Relaxed point defects in Ba3Sc2Cr2As2O5 (I4/mmm)

Each is one defect in a periodic cell, named by the atoms that it adds and removes. Nearby atoms may have rearranged, and its site needn't be the most stable one. Unless it was free, the lattice is the bulk crystal's, which may come from another functional.

One O vacancy (As10Ba15Cr10O24Sc10), relaxed in r2SCAN:
69
Lattice="8.3136 4.1568 0 4.1568 -8.3136 0 2.0784 2.0784 -14.5435" pbc="T T T"
O 8.245 -4.142 -14.518
O 4.157 0.001 -14.54
O 12.541 -0.017 -14.517
Sc 8.551 -4.139 -12.567
Sc 4.157 0 -12.562
Sc 8.227 -0.005 -12.572
Sc 12.233 -0.018 -12.566
Sc 8.401 4.162 -12.572
O 10.476 -4.072 -12.327
O 4.289 -2.175 -12.284
O 8.106 -2.171 -12.262
O 12.68 -1.985 -12.26
O 10.309 -0.085 -12.326
O 6.191 0.072 -12.25
O 8.314 2.078 -12.323
O 4.025 2.175 -12.283
O 10.436 4.085 -12.25
Ba 10.392 -2.079 -10.453
Ba 6.254 2.085 -10.497
Ba 10.374 2.071 -10.496
Ba 6.259 -6.335 -10.398
Ba 6.213 -1.979 -10.401
As 4.18 -4.16 -8.816
As 8.292 -4.152 -8.816
As 8.319 0.006 -8.767
As 8.306 4.149 -8.766
As 4.159 -0.001 -8.741
Cr 6.236 -4.153 -7.259
Cr 10.372 -4.164 -7.262
Cr 8.313 -2.088 -7.26
Cr 12.468 -2.068 -7.261
Cr 10.411 0.005 -7.264
Cr 4.171 2.1 -7.252
Cr 4.15 -2.101 -7.249
Cr 2.072 -0.012 -7.24
Cr 6.243 0.009 -7.236
Cr 8.311 2.077 -7.244
As 6.24 -6.232 -5.741
As 6.236 -2.08 -5.728
As 10.389 -2.078 -5.744
As 6.236 2.083 -5.714
As 10.391 2.07 -5.72
Ba 4.159 -4.163 -4.027
Ba 8.314 -4.155 -4.026
Ba 4.152 0.004 -4.019
Ba 8.32 -0.007 -4.017
Ba 8.313 4.163 -4.03
O 4.157 -6.236 -2.244
O 6.244 -4.16 -2.231
O 10.385 -4.154 -2.232
O 4.155 -2.082 -2.229
O 8.319 -2.081 -2.18
O 2.08 0 -2.224
O 6.235 0 -2.207
O 10.392 -0.001 -2.221
O 4.152 2.081 -2.181
O 8.316 2.082 -2.229
Sc 6.221 -6.239 -1.987
Sc 2.079 -2.079 -2.01
Sc 6.233 -2.083 -2.01
Sc 10.408 -2.075 -1.986
Sc 6.239 2.083 -2.013
Ba 8.314 -4.157 -0.176
Ba 4.14 -4.11 -0.119
Ba 4.192 -0.016 -0.108
Ba 8.279 0.017 -0.108
Ba 8.332 4.11 -0.12
O 6.181 -2.102 -0.005
O 6.29 2.103 -0.006
